Relaxed surfaces of PrPt3P (P4/nmm)

Miller indices refer to the conventional cell with roughly a = 5.8 Å, c = 5.5 Å. A slab's termination, or an adsorbate's site, needn't be the most stable one. Unless it was free, the lattice is the bulk crystal's, which may come from another functional.

A (201) slab (6 P, 6 Pr and 18 Pt atoms), relaxed in RPBE:
30
Lattice="5.8546 0 0 0 12.5104 0 0 0 22.1379" pbc="T T F"
P 2.927 3.701 7.868
Pt 0 10.618 8.111
Pt 1.361 8.27 8.491
Pt 4.494 8.27 8.491
Pr 2.927 11.378 8.522
Pr 0 5.123 8.628
Pt 1.533 2.019 8.716
Pt 4.321 2.019 8.716
Pt 2.927 5.831 8.671
P 0 0.191 9.065
P 2.927 8.363 10.185
Pt 0 2.92 10.866
Pr 0 9.649 10.992
Pt 1.464 0.388 11.069
Pt 4.391 0.388 11.069
Pr 2.927 3.637 11.146
Pt 1.464 6.643 11.069
Pt 4.391 6.643 11.069
Pt 2.927 10.366 11.272
P 0 4.923 11.953
P 2.927 0.584 13.073
Pt 1.394 11.267 13.422
Pt 4.461 11.267 13.422
Pt 0 7.455 13.467
Pr 2.927 8.163 13.51
Pr 0 1.908 13.616
Pt 1.566 5.016 13.647
Pt 4.288 5.016 13.647
Pt 2.927 2.669 14.027
P 0 9.585 14.27

A (201) slab with H added as an adsorbate (1 H, 6 P, 6 Pr and 18 Pt atoms), relaxed in RPBE with the first 18 atoms held:
31
Lattice="5.8546 0 0 0 12.5104 0 0 0 22.1379" pbc="T T F"
P 2.927 3.701 6.618
Pt 0 10.618 6.861
Pt 1.361 8.27 7.241
Pt 4.494 8.27 7.241
Pr 2.927 11.378 7.272
Pr 0 5.123 7.378
Pt 2.927 5.831 7.421
Pt 1.533 2.019 7.466
Pt 4.321 2.019 7.466
P 0 0.191 7.815
P 2.927 8.363 8.935
Pt 0 2.92 9.616
Pr 0 9.649 9.742
Pt 1.464 0.388 9.819
Pt 4.391 0.388 9.819
Pt 1.464 6.643 9.819
Pt 4.391 6.643 9.819
Pr 2.927 3.637 9.896
Pt 2.927 10.366 10.03
P 0 4.901 10.762
P 2.927 0.63 11.813
Pt 0 7.55 12.181
Pt 1.405 11.31 12.186
Pt 4.449 11.31 12.186
Pr 0 1.883 12.338
Pr 2.927 8.241 12.293
Pt 1.585 5.15 12.437
Pt 4.27 5.15 12.437
Pt 2.927 2.712 12.735
P 0 9.649 13.027
H 2.927 5.452 13.635

A (201) slab with H added as an adsorbate (1 H, 6 P, 6 Pr and 18 Pt atoms), relaxed in RPBE with the first 18 atoms held:
31
Lattice="5.8546 0 0 0 12.5104 0 0 0 22.1379" pbc="T T F"
P 2.927 3.701 6.618
Pt 0 10.618 6.861
Pt 1.361 8.27 7.241
Pt 4.494 8.27 7.241
Pr 2.927 11.378 7.272
Pr 0 5.123 7.378
Pt 2.927 5.831 7.421
Pt 1.533 2.019 7.466
Pt 4.321 2.019 7.466
P 0 0.191 7.815
P 2.927 8.363 8.935
Pt 0 2.92 9.616
Pr 0 9.649 9.742
Pt 1.464 0.388 9.819
Pt 4.391 0.388 9.819
Pt 1.464 6.643 9.819
Pt 4.391 6.643 9.819
Pr 2.927 3.637 9.896
Pt 2.927 10.369 10.027
P 0 4.932 10.699
P 2.927 0.619 11.824
Pt 0 7.504 12.201
Pt 1.408 11.293 12.19
Pt 4.446 11.293 12.19
Pr 0 1.821 12.335
Pr 2.927 8.222 12.264
Pt 1.564 5.085 12.409
Pt 4.291 5.085 12.409
Pt 2.927 2.682 12.8
P 0 9.62 13.005
H 2.927 4.536 13.582

A (201) slab with H added as an adsorbate (1 H, 6 P, 6 Pr and 18 Pt atoms), relaxed in RPBE with the first 18 atoms held:
31
Lattice="5.8546 0 0 0 12.5104 0 0 0 22.1379" pbc="T T F"
P 2.927 3.701 6.618
Pt 0 10.618 6.861
Pt 1.361 8.27 7.241
Pt 4.494 8.27 7.241
Pr 2.927 11.378 7.272
Pr 0 5.123 7.378
Pt 2.927 5.831 7.421
Pt 1.533 2.019 7.466
Pt 4.321 2.019 7.466
P 0 0.191 7.815
P 2.927 8.363 8.935
Pt 0 2.92 9.616
Pr 0 9.649 9.742
Pt 1.464 0.388 9.819
Pt 4.391 0.388 9.819
Pt 1.464 6.643 9.819
Pt 4.391 6.643 9.819
Pr 2.927 3.637 9.896
Pt 2.931 10.376 10.025
P 0.024 4.93 10.665
P 2.926 0.645 11.827
Pt 0.011 7.522 12.197
Pt 1.417 11.298 12.198
Pt 4.438 11.3 12.195
Pr 0.04 1.813 12.343
Pr 2.927 8.231 12.264
Pt 1.519 5.061 12.387
Pt 4.254 5.155 12.366
Pt 2.973 2.72 12.802
P -0.001 9.637 12.999
H 3.697 4.292 13.708

A (201) slab with CH3 added as an adsorbate (1 C, 3 H, 6 P, 6 Pr and 18 Pt atoms), relaxed in RPBE with the first 18 atoms held:
34
Lattice="5.8546 0 0 0 12.5104 0 0 0 22.1379" pbc="T T F"
P 2.927 3.701 6.618
Pt 0 10.618 6.861
Pt 1.361 8.27 7.241
Pt 4.494 8.27 7.241
Pr 2.927 11.378 7.272
Pr 0 5.123 7.378
Pt 2.927 5.831 7.421
Pt 1.533 2.019 7.466
Pt 4.321 2.019 7.466
P 0 0.191 7.815
P 2.927 8.363 8.935
Pt 0 2.92 9.616
Pr 0 9.649 9.742
Pt 1.464 0.388 9.819
Pt 4.391 0.388 9.819
Pt 1.464 6.643 9.819
Pt 4.391 6.643 9.819
Pr 2.927 3.637 9.896
Pt 2.927 10.369 10.031
P 0 4.922 10.71
P 2.927 0.552 11.795
Pt 0 7.493 12.245
Pr 2.927 8.084 12.19
Pt 1.396 11.245 12.225
Pt 4.459 11.245 12.225
Pr 0 1.854 12.355
Pt 1.561 5.004 12.407
Pt 4.294 5.004 12.407
Pt 2.927 2.642 12.758
P 0 9.594 13.145
C 0.001 9.584 15.022
H 0.889 9.056 15.396
H 4.964 9.061 15.396
H 0.004 10.615 15.395

A (201) slab with CH3 added as an adsorbate (1 C, 3 H, 6 P, 6 Pr and 18 Pt atoms), relaxed in RPBE with the first 18 atoms held:
34
Lattice="5.8546 0 0 0 12.5104 0 0 0 22.1379" pbc="T T F"
P 2.927 3.701 6.618
Pt 0 10.618 6.861
Pt 1.361 8.27 7.241
Pt 4.494 8.27 7.241
Pr 2.927 11.378 7.272
Pr 0 5.123 7.378
Pt 2.927 5.831 7.421
Pt 1.533 2.019 7.466
Pt 4.321 2.019 7.466
P 0 0.191 7.815
P 2.927 8.363 8.935
Pt 0 2.92 9.616
Pr 0 9.649 9.742
Pt 1.464 0.388 9.819
Pt 4.391 0.388 9.819
Pt 1.464 6.643 9.819
Pt 4.391 6.643 9.819
Pr 2.927 3.637 9.896
Pt 2.919 10.375 10.03
P 0.026 4.916 10.705
P 2.907 0.66 11.813
Pt 5.763 7.58 12.178
Pt 1.395 11.316 12.19
Pt 4.426 11.334 12.2
Pr 5.832 1.83 12.33
Pt 4.254 5.125 12.324
Pr 2.869 8.231 12.267
Pt 1.531 5.28 12.549
Pt 2.93 2.764 12.711
P 5.829 9.678 13.033
C 1.613 5.256 14.656
H 1.482 4.234 15.042
H 0.774 5.88 14.997
H 2.561 5.644 15.056
